Relaxed surfaces of CdSe (Fm-3m)

Miller indices refer to the conventional cell with roughly a = 5.7 Å. A slab's termination, or an adsorbate's site, needn't be the most stable one. Unless it was free, the lattice is the bulk crystal's, which may come from another functional.

A (100) slab (10 Cd and 10 Se atoms), relaxed in r2SCAN:
20
Lattice="4.0202 0 0 0 8.0405 0 0 0 25.7509" pbc="T T F"
Se 1.654 2.039 6.881
Se 2.421 6.062 7.107
Cd 3.781 3.781 7.334
Cd 0.287 7.868 7.335
Cd 2.044 2.002 9.855
Cd 2.111 6.008 9.914
Se 4.011 0.097 10.07
Se 0.135 3.975 10.055
Se 2.05 6.038 12.683
Cd 0.058 0.036 12.894
Cd 0.044 4.023 12.927
Se 2.064 2.04 13.024
Cd 2.068 6.035 15.518
Se 0.104 7.919 15.675
Cd 2.109 2.012 15.796
Se 0.053 4.135 15.757
Cd 0.341 0.178 18.494
Se 2.404 1.935 18.499
Cd 3.227 4.509 18.474
Se 1.169 5.928 19.375

A (311) slab (18 Cd and 18 Se atoms), relaxed in r2SCAN with the first 18 atoms held:
36
Lattice="6.9632 0 0 2.3211 7.6982 0 0 0 29.8081" pbc="T T F"
Cd 2.321 3.499 11.476
Cd 3.482 7.348 11.476
Se 3.482 1.05 12.333
Se 4.642 4.899 12.333
Cd 5.803 2.449 13.19
Cd 6.963 6.298 13.19
Se 0 0 14.047
Se 1.161 3.849 14.047
Cd 2.321 1.4 14.904
Cd 3.482 5.249 14.904
Se 4.642 2.799 15.761
Se 5.803 6.648 15.761
Cd 5.803 0.35 16.618
Cd 6.963 4.199 16.618
Se 1.161 1.75 17.475
Se 2.321 5.599 17.475
Cd 3.482 3.149 18.333
Cd 4.642 6.998 18.333
Se 7.396 4.016 7.006
Cd 2.338 5.368 8.141
Cd 1.332 1.856 8.174
Se 4.29 7.02 8.66
Se 3.707 3.025 9.004
Cd 5.946 4.536 9.231
Cd 4.712 0.774 9.967
Se 7.885 6.015 10.494
Se 7.046 2.097 10.668
Se 4.56 0.702 19.141
Se 6.042 4.482 19.315
Cd 6.893 2.025 19.841
Cd 7.98 5.962 20.577
Se 3.256 7.472 20.804
Se 2.673 3.478 21.148
Cd 3.31 0.944 21.634
Cd 4.625 5.13 21.668
Se 6.53 6.481 22.802
